Relaxed crystal structures

HgCo(SeCN)4 (I-4), relaxed in r2SCAN+rVV10:
{"group": "I-4", "cell": {"a": 11.282, "c": 4.472}, "sites": [["Hg", "2a", 0, 0, 0], ["Co", "2c", 0, 0.5, 0.25], ["C", "8g", 0.0773, 0.2831, 0.8802], ["N", "8g", 0.0463, 0.3664, 0.0129], ["Se", "8g", 0.1274, 0.1562, 0.6751]]}

Co(SCN)2 (C2/m), relaxed in r2SCAN+U+rVV10:
{"group": "C2/m", "cell": {"a": 10.579, "b": 3.741, "c": 6.047, "beta": 105.42}, "sites": [["Co", "2a", 0, 0, 0], ["C", "4i", 0.2386, 0, 0.7854], ["N", "4i", 0.1377, 0, 0.8291], ["S", "4i", 0.382, 0, 0.7296]]}
